Relaxed crystal structures

SnO2 (Pa-3), relaxed in r2SCANh:
{"group": "Pa-3", "cell": {"a": 5.081}, "sites": [["Sn", "4a", 0, 0, 0], ["O", "8c", 0.3398, 0.3398, 0.3398]]}

Sn7VO16 (R-3), relaxed in r2SCANh:
{"group": "R-3", "cell": {"a": 7.102, "c": 17.608}, "sites": [["Sn", "3a", 0, 0, 0], ["Sn", "9d", 0.5, 0, 0.5], ["Sn", "9e", 0.5, 0, 0], ["V", "3b", 0, 0, 0.5], ["O", "6c", 0, 0, 0.1706], ["O", "6c", 0, 0, 0.3257], ["O", "18f", 0.0425, 0.2599, 0.4448], ["O", "18f", 0.0522, 0.2747, 0.9433]]}

Sn7MoO16 (P-1), relaxed in r2SCANh:
{"group": "P-1", "cell": {"a": 7.145, "b": 7.149, "c": 7.17, "alpha": 60.24, "beta": 60.3, "gamma": 60.52}, "sites": [["Sn", "1a", 0, 0, 0], ["Sn", "1b", 0, 0, 0.5], ["Sn", "1c", 0, 0.5, 0], ["Sn", "1d", 0.5, 0, 0], ["Sn", "1e", 0.5, 0.5, 0], ["Sn", "1f", 0.5, 0, 0.5], ["Sn", "1g", 0, 0.5, 0.5], ["Mo", "1h", 0.5, 0.5, 0.5], ["O", "2i", 0.0085, 0.3298, 0.8299], ["O", "2i", 0.1687, 0.6712, 0.6692], ["O", "2i", 0.1698, 0.9895, 0.1697], ["O", "2i", 0.172, 0.1711, 0.4905], ["O", "2i", 0.3277, 0.3281, 0.0157], ["O", "2i", 0.3321, 0.5148, 0.3331], ["O", "2i", 0.3316, 0.8301, 0.8298], ["O", "2i", 0.4942, 0.1734, 0.6671]]}

Sn7MoO16 (P-1), relaxed in r2SCAN:
{"group": "P-1", "cell": {"a": 7.172, "b": 7.177, "c": 7.2, "alpha": 60.25, "beta": 60.32, "gamma": 60.52}, "sites": [["Sn", "1a", 0, 0, 0], ["Sn", "1b", 0, 0, 0.5], ["Sn", "1c", 0, 0.5, 0], ["Sn", "1d", 0.5, 0, 0], ["Sn", "1e", 0.5, 0.5, 0], ["Sn", "1f", 0.5, 0, 0.5], ["Sn", "1g", 0, 0.5, 0.5], ["Mo", "1h", 0.5, 0.5, 0.5], ["O", "2i", 0.0081, 0.3298, 0.83], ["O", "2i", 0.1692, 0.6707, 0.669], ["O", "2i", 0.1696, 0.9897, 0.1698], ["O", "2i", 0.172, 0.1711, 0.4906], ["O", "2i", 0.3276, 0.328, 0.016], ["O", "2i", 0.3317, 0.8303, 0.8298], ["O", "2i", 0.3326, 0.5147, 0.3333], ["O", "2i", 0.4944, 0.1738, 0.6669]]}

Sn7RuO16 (R-3), relaxed in r2SCANh:
{"group": "R-3", "cell": {"a": 7.127, "c": 17.644}, "sites": [["Sn", "3a", 0, 0, 0], ["Sn", "9d", 0.5, 0, 0.5], ["Sn", "9e", 0.5, 0, 0], ["Ru", "3b", 0, 0, 0.5], ["O", "6c", 0, 0, 0.17], ["O", "6c", 0, 0, 0.326], ["O", "18f", 0.0442, 0.2654, 0.4445], ["O", "18f", 0.0509, 0.2744, 0.9433]]}

MnSn7O16 (R-3), relaxed in r2SCANh:
{"group": "R-3", "cell": {"a": 7.08, "c": 17.615}, "sites": [["Mn", "3a", 0, 0, 0], ["Sn", "3b", 0, 0, 0.5], ["Sn", "9d", 0.5, 0, 0.5], ["Sn", "9e", 0.5, 0, 0], ["O", "6c", 0, 0, 0.1748], ["O", "6c", 0, 0, 0.3294], ["O", "18f", 0.0424, 0.2577, 0.9451], ["O", "18f", 0.0556, 0.276, 0.4434]]}

TiSn7O16 (R-3), relaxed in r2SCANh:
{"group": "R-3", "cell": {"a": 7.126, "c": 17.59}, "sites": [["Ti", "3a", 0, 0, 0], ["Sn", "3b", 0, 0, 0.5], ["Sn", "9d", 0.5, 0, 0.5], ["Sn", "9e", 0.5, 0, 0], ["O", "6c", 0, 0, 0.1726], ["O", "6c", 0, 0, 0.3294], ["O", "18f", 0.0439, 0.2635, 0.9443], ["O", "18f", 0.0504, 0.2742, 0.4433]]}

Sn7SiO16 (R-3), relaxed in r2SCANh:
{"group": "R-3", "cell": {"a": 7.02, "c": 17.61}, "sites": [["Sn", "3a", 0, 0, 0], ["Sn", "9d", 0.5, 0, 0.5], ["Sn", "9e", 0.5, 0, 0], ["Si", "3b", 0, 0, 0.5], ["O", "6c", 0, 0, 0.1711], ["O", "6c", 0, 0, 0.3224], ["O", "18f", 0.0402, 0.2453, 0.4459], ["O", "18f", 0.0561, 0.4502, 0.61]]}
